Relaxed point defects in TlNa3I4 (I4/mmm)

Each is one defect in a periodic cell, named by the atoms that it adds and removes. Nearby atoms may have rearranged, and its site needn't be the most stable one. Unless it was free, the lattice is the bulk crystal's, which may come from another functional.

One I vacancy (I31Na24Tl8, charge +1), relaxed in r2SCAN+rVV10:
63
Lattice="0 13.2255 0 13.2255 0 0 3.3064 3.3064 -13.0772" pbc="T T T"
I 3.303 3.374 -13.066
I 13.242 13.233 -13.069
I 6.524 6.613 -13.032
I 13.318 6.615 -13.048
Na 6.626 9.947 -13.001
I 6.6 13.238 -13.05
I 13.233 3.329 -9.874
Na 6.853 6.598 -9.937
Na 12.992 6.613 -9.945
I 13.231 9.885 -9.853
Na 6.65 13.238 -9.93
I 9.92 13.238 -9.853
Na 13.188 13.214 -9.93
I 6.607 3.327 -9.842
I 9.922 6.608 -9.826
I 6.598 9.892 -9.82
I 3.305 13.23 -9.831
Tl 9.918 3.28 -9.726
Tl 3.309 3.367 -9.723
Tl 3.294 9.877 -9.721
Tl 9.919 9.952 -9.728
I 6.448 6.624 -6.882
I 13.385 6.624 -6.882
I 6.599 13.221 -6.818
I 13.237 13.216 -6.823
Na 13.224 3.295 -6.629
Na 6.614 3.3 -6.522
Na 9.906 6.614 -6.513
Na 6.608 9.937 -6.51
Na 13.221 9.931 -6.531
Na 3.304 13.236 -6.466
Na 9.916 13.227 -6.523
I 3.33 3.322 -6.279
I 9.896 3.351 -6.291
I 3.303 9.925 -6.277
I 9.919 9.885 -6.277
Na 3.308 6.623 -6.152
I 13.232 3.311 -3.432
Tl 6.621 6.619 -3.396
Tl 13.219 6.629 -3.4
Tl 6.614 13.219 -3.372
Tl 13.219 13.209 -3.383
I 6.61 3.312 -3.226
Na 9.898 3.288 -3.167
I 9.928 6.608 -3.242
I 6.612 9.915 -3.23
I 13.231 9.912 -3.24
I 3.301 13.237 -3.224
I 9.919 13.236 -3.243
Na 3.327 3.287 -3.147
I 3.297 6.61 -3.072
Na 3.317 9.947 -3.139
Na 9.905 9.936 -3.148
Na 13.221 3.305 -0.358
I 6.615 0.031 -0.003
Na 6.621 3.316 -0.028
I 6.627 6.593 -0.029
Na 9.915 6.625 -0.022
I 13.215 6.563 0
Na 0.009 9.933 -0.035
Na 6.613 9.925 -0.017
Na 3.31 13.223 -0.007
Na 9.911 13.223 -0.025

One I vacancy (I31Na24Tl8, charge -1), loosely relaxed in r2SCAN+rVV10:
63
Lattice="0 13.2255 0 13.2255 0 0 3.3064 3.3064 -13.0772" pbc="T T T"
Na 13.387 3.304 -13.071
Na 13.255 9.922 -13.076
I 13.214 13.209 -13.051
Na 9.925 13.253 -13.073
Tl 3.299 3.307 -10.736
Na 6.59 6.584 -9.939
Na 13.256 6.581 -9.921
Na 6.591 13.248 -9.923
I 6.579 3.303 -9.844
I 13.253 3.307 -9.824
I 3.315 6.594 -9.837
I 9.914 6.612 -9.844
I 6.603 9.913 -9.843
I 13.233 9.914 -9.835
I 9.922 13.233 -9.833
Na 13.265 13.25 -9.84
I 3.319 13.266 -9.825
Tl 9.918 3.307 -9.734
Tl 3.3 9.931 -9.731
Tl 9.926 9.927 -9.713
I 6.635 6.622 -6.808
I 13.207 6.631 -6.805
I 6.639 13.211 -6.805
I 13.221 13.203 -6.692
Na 13.291 3.234 -6.554
Na 6.549 3.297 -6.577
Na 3.301 6.554 -6.575
Na 9.925 6.608 -6.543
Na 6.61 9.92 -6.541
Na 13.244 9.976 -6.507
Na 9.993 13.231 -6.506
Na 3.243 13.296 -6.539
I 3.316 3.325 -6.392
I 9.902 3.318 -6.272
I 3.33 9.9 -6.273
I 9.91 9.904 -6.27
Tl 6.613 6.61 -3.365
Tl 13.229 6.605 -3.351
I 6.617 3.295 -3.251
I 13.219 3.28 -3.26
I 13.229 9.934 -3.253
I 3.287 13.218 -3.264
Tl 6.618 13.216 -3.349
Na 3.273 3.266 -3.249
Na 9.95 3.287 -3.157
I 3.318 6.615 -3.243
I 9.912 6.617 -3.24
Na 3.288 9.95 -3.158
I 6.626 9.92 -3.233
I 9.955 13.231 -3.239
Na 9.953 9.946 -3.146
Tl 13.239 13.227 -2.345
Na 0.007 3.124 -0.018
I 3.327 3.322 -0.032
Na 6.612 3.275 -0.014
I 9.897 3.33 -0.003
I 0.005 6.614 0
Na 3.289 6.613 -0.009
I 6.616 6.612 -0.006
I 3.335 9.896 -0.005
Na 0.005 10.106 -0.005
Na 3.098 13.226 -0.017
I 6.616 13.224 -0.007

One Na vacancy (I32Na23Tl8, charge -1), relaxed in r2SCAN+rVV10:
63
Lattice="0 13.2255 0 13.2255 0 0 3.3064 3.3064 -13.0772" pbc="T T T"
Na 6.607 3.31 -13.056
I 6.629 6.594 -13.075
I 6.622 13.242 -13.065
Na 6.601 9.915 -13.032
I 3.303 6.62 -10.011
I 13.222 3.297 -9.854
Na 6.563 6.601 -9.919
I 9.913 6.604 -9.932
Na 13.269 6.609 -9.926
I 13.228 9.927 -9.856
I 3.305 13.22 -9.868
Na 6.589 13.233 -9.933
I 9.919 13.231 -9.866
Na 13.25 13.22 -9.933
I 6.62 3.294 -9.844
I 6.601 9.927 -9.848
Tl 9.923 3.32 -9.7
Tl 3.297 9.875 -9.659
Tl 9.919 9.9 -9.706
Tl 3.298 3.356 -9.646
I 6.783 6.611 -6.837
I 13.059 6.611 -6.84
I 6.666 13.225 -6.819
I 13.173 13.227 -6.817
Na 9.921 6.615 -6.551
Na 6.557 3.362 -6.533
Na 13.285 3.367 -6.54
Na 6.559 9.86 -6.549
Na 13.28 9.861 -6.548
Na 3.304 13.227 -6.529
Na 9.919 13.223 -6.539
I 9.921 3.259 -6.259
I 9.918 9.974 -6.26
I 3.304 3.139 -6.238
I 3.318 10.101 -6.247
Tl 6.566 6.618 -3.431
Tl 13.273 6.62 -3.429
Tl 6.599 13.225 -3.379
Tl 13.243 13.219 -3.37
Na 3.293 3.344 -3.156
I 6.621 3.304 -3.234
I 13.21 3.297 -3.234
I 9.914 6.616 -3.212
Na 3.312 9.857 -3.167
I 6.622 9.921 -3.23
I 13.22 9.931 -3.234
I 9.927 13.229 -3.215
Na 9.905 3.331 -3.146
I 3.31 6.609 -3.068
Na 9.924 9.896 -3.149
I 3.298 13.229 -3.145
Na 6.61 3.312 -0.022
I 9.904 3.3 -0.014
Na 13.231 3.32 -0.047
I 6.638 6.626 -0.003
Na 9.918 6.609 -0.007
I 13.197 6.644 0
Na 0.002 9.919 -0.004
Na 6.615 9.921 -0.005
I 9.914 9.922 -0.003
I 6.624 13.214 -0.002
Na 9.918 13.224 0.001
I 13.213 13.201 -0.001

One Tl vacancy (I32Na24Tl7, charge -1), relaxed in r2SCAN+rVV10:
63
Lattice="0 13.2255 0 13.2255 0 0 3.3064 3.3064 -13.0772" pbc="T T T"
Na 9.92 6.608 -13.07
Na 6.611 9.921 -13.071
I 9.918 9.918 -13.073
Na 13.229 9.913 -13.064
Na 9.915 13.227 -13.066
I 3.308 3.307 -13.034
Na 6.538 3.298 -13.01
Na 13.309 3.302 -13
Na 3.316 6.536 -13.005
Na 3.301 13.309 -13.001
Na 6.541 6.521 -9.933
Na 13.323 6.519 -9.931
I 6.616 9.917 -9.852
I 13.226 9.905 -9.851
I 9.913 13.222 -9.852
Na 6.521 13.32 -9.93
Na 13.32 13.3 -9.925
I 6.488 3.307 -9.835
I 13.361 3.3 -9.83
I 3.321 6.484 -9.829
I 9.921 6.613 -9.849
I 3.307 13.359 -9.833
Tl 9.925 3.306 -9.73
Tl 3.304 9.923 -9.728
Tl 9.923 9.916 -9.715
I 6.644 6.641 -6.799
I 13.204 6.635 -6.81
I 6.644 13.197 -6.814
I 13.192 13.187 -6.807
Na 6.531 3.313 -6.634
Na 13.31 3.287 -6.629
Na 3.313 6.531 -6.637
Na 9.927 6.602 -6.564
Na 6.605 9.923 -6.56
Na 13.238 9.919 -6.557
Na 9.924 13.237 -6.556
Na 3.301 13.311 -6.634
I 3.315 3.312 -6.346
I 9.925 3.313 -6.277
I 3.314 9.921 -6.28
I 9.921 9.912 -6.271
Tl 6.612 6.614 -3.363
Tl 13.228 6.613 -3.369
Tl 6.611 13.224 -3.365
Tl 13.225 13.225 -3.323
Na 3.302 3.295 -3.218
I 6.631 3.307 -3.248
Na 9.939 3.289 -3.155
I 13.223 3.316 -3.233
I 3.304 6.624 -3.245
I 9.924 6.617 -3.241
Na 3.29 9.936 -3.152
I 6.617 9.92 -3.241
I 13.222 9.912 -3.221
I 3.315 13.218 -3.227
I 9.911 13.221 -3.226
Na 9.925 9.928 -3.146
I 3.327 3.318 -0.03
I 9.909 3.317 -0.015
I 0 6.613 0
I 3.321 9.905 -0.011
I 9.902 9.901 -0.009
I 6.617 13.222 -0.001

One interstitial I atom (I33Na24Tl8, charge +1), loosely relaxed in r2SCAN+rVV10:
65
Lattice="0 13.2255 0 13.2255 0 0 3.3064 3.3064 -13.0772" pbc="T T T"
I 4.104 4.114 -13.066
Na 9.85 6.673 -13.073
I 13.152 6.702 -13.072
Na 16.289 6.951 -13.055
Na 13.209 9.872 -13.059
I 16.522 9.88 -13.064
Na 3.681 12.776 -13.054
I 13.089 13.092 -13.054
I 6.695 13.157 -13.069
Na 9.871 13.208 -13.061
I 15.308 15.316 -13.052
I 9.873 16.528 -13.066
Na 6.941 16.297 -13.049
Na 6.542 6.565 -9.907
I 9.859 6.617 -9.887
Na 13.16 6.629 -9.884
I 6.613 9.868 -9.892
Na 6.632 13.163 -9.883
I 6.553 3.229 -9.804
I 13.145 3.333 -9.803
I 3.225 6.555 -9.801
I 13.229 9.931 -9.838
I 3.323 13.144 -9.792
I 9.928 13.235 -9.839
Na 13.209 13.217 -9.821
Tl 9.92 9.923 -9.701
Tl 3.236 3.238 -9.648
Tl 9.847 3.316 -9.642
Tl 3.308 9.845 -9.638
I 6.588 6.601 -6.81
I 13.182 6.606 -6.795
I 6.603 13.19 -6.795
I 13.216 13.221 -6.706
Na 9.88 6.629 -6.556
Na 6.62 9.906 -6.558
Na 9.877 13.238 -6.556
Na 6.586 3.298 -6.51
Na 13.161 3.315 -6.517
Na 3.297 6.591 -6.509
Na 13.22 9.885 -6.523
Na 3.313 13.162 -6.522
I 3.274 3.278 -6.321
I 9.859 3.324 -6.261
I 3.321 9.871 -6.262
I 9.92 9.939 -6.282
Tl 6.628 6.63 -3.4
Tl 13.233 6.557 -3.416
Tl 6.555 13.236 -3.416
Tl 13.17 13.169 -3.378
I 13.164 3.258 -3.253
Na 3.239 3.244 -3.19
I 6.539 3.316 -3.195
Na 9.844 3.349 -3.177
I 3.317 6.552 -3.198
I 9.932 6.635 -3.205
Na 3.347 9.845 -3.179
I 13.266 9.848 -3.236
I 6.631 9.934 -3.209
Na 9.911 9.924 -3.194
I 3.258 13.161 -3.243
I 9.849 13.278 -3.245
Na 9.467 0.379 -0.011
I 3.255 3.267 -0.002
Na 3.365 6.549 -0.008
I 6.626 6.626 -0.008

One interstitial I atom (I33Na24Tl8, charge -1), relaxed in r2SCAN+rVV10:
65
Lattice="0 13.2255 0 13.2255 0 0 3.3064 3.3064 -13.0772" pbc="T T T"
Na 16.495 6.468 -13.051
Na 6.623 9.925 -13.076
Na 16.465 13.266 -13.055
Na 6.476 16.497 -13.061
I 13.15 13.156 -13.007
I 13.234 9.66 -10.225
I 13.068 3.381 -10.054
Na 13.176 6.552 -10.062
I 9.69 13.26 -10.091
Na 6.584 6.573 -10.023
I 3.365 13.065 -9.99
Na 6.542 13.172 -10.015
I 6.446 3.275 -9.883
I 3.289 6.454 -9.882
I 9.864 6.643 -9.901
I 6.627 9.879 -9.89
Tl 9.791 3.291 -9.79
Tl 3.244 9.785 -9.774
Na 13.255 13.268 -9.7
Tl 3.108 3.131 -9.397
Tl 10.03 10.016 -9.364
I 12.017 11.845 -7.215
I 14.437 14.527 -6.954
I 6.627 6.628 -6.94
I 13.233 6.644 -6.913
I 6.656 13.227 -6.867
Na 6.784 3.399 -6.627
Na 9.826 6.492 -6.632
Na 3.425 6.785 -6.601
Na 6.484 9.841 -6.621
Na 3.697 13.138 -6.352
Na 9.628 13.327 -6.377
I 9.963 3.265 -6.292
Na 13.084 3.74 -6.276
I 3.271 9.973 -6.263
Na 13.366 9.522 -6.155
I 3.857 3.824 -6.088
I 9.417 9.45 -5.987
Tl 13.219 13.186 -4.068
Tl 6.599 6.602 -3.461
Tl 6.59 13.224 -3.358
Tl 13.225 6.571 -3.346
Na 9.975 3.173 -3.155
I 13.262 3.249 -3.158
I 6.752 3.294 -3.176
I 9.927 6.418 -3.232
I 3.287 6.755 -3.174
I 6.419 9.922 -3.17
I 9.935 13.137 -3.229
I 3.265 13.264 -3.183
Na 3.346 3.344 -3.134
I 13.12 9.908 -3.11
Na 3.197 9.977 -3.11
Na 9.807 9.834 -3.028
Na 9.816 6.501 -0.154
I 9.913 3.177 -0.088
I 0.015 6.519 -0.053
Na 6.524 9.854 -0.067
Na 9.96 13.135 -0.055
I 13.182 13.177 -0.066
I 3.301 3.297 -0.04
Na 6.608 3.313 -0.002
I 6.551 6.567 -0.011
I 3.198 9.922 -0.04
I 6.518 13.234 -0.046

One interstitial Na atom (I32Na25Tl8, charge +1), relaxed in r2SCAN+rVV10:
65
Lattice="0 13.2255 0 13.2255 0 0 3.3064 3.3064 -13.0772" pbc="T T T"
Na 6.612 3.307 -13.067
I 16.526 3.303 -13.061
Na 3.308 6.615 -13.067
I 13.217 6.626 -13.07
I 16.51 9.921 -13.05
I 6.631 13.215 -13.063
I 13.226 13.229 -13.057
I 9.923 16.503 -13.05
Na 13.221 3.342 -13.045
Na 3.344 13.219 -13.045
Na 6.566 6.559 -9.979
Tl 9.735 9.726 -9.993
Na 13.498 13.494 -10.023
I 9.907 6.547 -9.867
Na 13.231 6.59 -9.929
I 13.225 9.845 -9.886
I 6.551 9.904 -9.87
Na 6.589 13.231 -9.928
I 9.847 13.213 -9.864
I 6.625 3.283 -9.84
I 13.236 3.369 -9.815
I 3.286 6.617 -9.839
I 3.371 13.234 -9.816
Tl 3.33 3.325 -9.706
Tl 9.919 3.265 -9.702
Tl 3.268 9.916 -9.702
Na 11.481 11.462 -8.164
I 6.628 6.625 -6.874
I 13.224 6.564 -6.799
I 6.556 13.223 -6.803
I 13.319 13.296 -6.81
Na 6.563 3.352 -6.555
Na 3.353 6.564 -6.553
Na 9.911 6.62 -6.553
Na 6.618 9.908 -6.553
Na 13.239 3.351 -6.503
Na 3.354 13.239 -6.499
I 3.29 3.298 -6.269
I 9.896 9.897 -6.253
I 9.913 3.389 -6.247
Na 13.553 9.599 -6.218
I 3.396 9.91 -6.245
Na 9.58 13.526 -6.246
Tl 6.595 6.601 -3.454
I 6.622 3.294 -3.271
I 3.293 6.62 -3.268
I 9.895 6.647 -3.258
Tl 13.205 6.589 -3.323
I 6.649 9.894 -3.254
Tl 6.585 13.201 -3.325
Tl 13.226 13.224 -3.325
I 13.217 3.297 -3.228
I 13.238 9.911 -3.16
I 3.296 13.218 -3.225
I 9.908 13.239 -3.168
Na 3.308 3.306 -3.145
Na 9.915 3.346 -3.123
Na 3.351 9.919 -3.117
Na 9.926 9.929 -3.108
Na 6.613 3.253 -0.051
Na 3.259 6.612 -0.052
I 6.584 6.583 -0.09
Na 9.926 6.625 -0.063
I 3.301 3.301 -0.016
Na 6.621 9.921 -0.049

One interstitial Tl atom (I32Na24Tl9, charge +1), loosely relaxed in r2SCAN+rVV10:
65
Lattice="0 13.2255 0 13.2255 0 0 3.3064 3.3064 -13.0772" pbc="T T T"
I 3.3 3.299 -13.052
Na 6.613 3.309 -13.065
Na 13.22 3.329 -13.054
Na 3.309 6.615 -13.068
I 3.311 9.923 -13.073
Na 3.332 13.219 -13.052
I 9.922 16.527 -13.069
I 13.218 13.22 -13.034
Na 6.565 6.558 -9.982
Na 13.253 6.563 -9.982
Tl 9.752 9.741 -10
I 13.284 9.791 -10.038
Na 6.57 13.25 -9.956
I 9.815 13.271 -9.97
Na 13.516 13.522 -9.979
I 9.898 6.594 -9.878
I 6.616 9.899 -9.881
I 6.614 3.291 -9.846
I 13.221 3.39 -9.844
I 3.295 6.61 -9.85
I 3.39 13.218 -9.843
Tl 3.319 3.316 -9.691
Tl 9.913 3.326 -9.718
Tl 3.333 9.906 -9.721
Tl 11.494 11.42 -7.917
I 6.567 6.565 -6.873
I 13.208 6.577 -6.835
I 6.569 13.208 -6.821
I 13.583 13.605 -6.762
Na 6.566 3.353 -6.563
Na 9.853 6.517 -6.555
Na 3.356 6.566 -6.563
Na 6.509 9.858 -6.552
Na 13.294 3.456 -6.465
Na 3.445 13.304 -6.463
I 3.357 3.362 -6.254
I 9.934 3.368 -6.257
I 3.373 9.944 -6.259
Na 13.606 9.517 -6.184
Na 9.522 13.578 -6.204
I 9.567 9.589 -6.118
Tl 6.608 6.61 -3.462
I 6.634 3.294 -3.281
I 3.296 6.641 -3.279
Tl 13.209 6.602 -3.333
Tl 6.596 13.206 -3.33
Tl 13.247 13.256 -3.318
I 13.227 3.31 -3.211
I 9.911 6.563 -3.218
I 6.563 9.907 -3.203
I 13.193 9.935 -3.183
I 3.306 13.229 -3.206
I 9.934 13.189 -3.193
Na 3.32 3.32 -3.145
Na 9.924 3.332 -3.122
Na 3.331 9.936 -3.114
Na 9.869 9.868 -3.069
Na 6.614 3.259 -0.071
Na 3.265 6.613 -0.07
I 6.578 6.576 -0.069
Na 9.944 6.584 -0.104
Na 6.586 9.931 -0.078
I 3.307 3.305 -0.021
I 9.909 3.286 -0.02
I 3.294 9.909 -0.007
